Relaxed crystal structures

YIn3S6 (P21/m), relaxed in r2SCAN+rVV10:
{"group": "P2_1/m", "cell": {"a": 10.816, "b": 3.84, "c": 11.132, "beta": 111.88}, "sites": [["Y", "2e", 0.202, 0.25, 0.0508], ["In", "2e", 0.3336, 0.25, 0.4391], ["In", "2e", 0.5961, 0.25, 0.1695], ["In", "2e", 0.9829, 0.25, 0.7029], ["S", "2e", 0.1057, 0.25, 0.4547], ["S", "2e", 0.2396, 0.25, 0.7976], ["S", "2e", 0.5609, 0.25, 0.3952], ["S", "2e", 0.5898, 0.25, 0.9281], ["S", "2e", 0.7609, 0.25, 0.7443], ["S", "2e", 0.9638, 0.25, 0.1022]]}

YInS3 (P21/m), relaxed in r2SCAN+rVV10:
{"group": "P2_1/m", "cell": {"a": 6.703, "b": 4.049, "c": 10.338, "beta": 103.39}, "sites": [["Y", "2e", 0.0173, 0.25, 0.3338], ["In", "2e", 0.479, 0.25, 0.8226], ["S", "2e", 0.2152, 0.25, 0.5919], ["S", "2e", 0.6859, 0.25, 0.1072], ["S", "2e", 0.8106, 0.25, 0.7711]]}
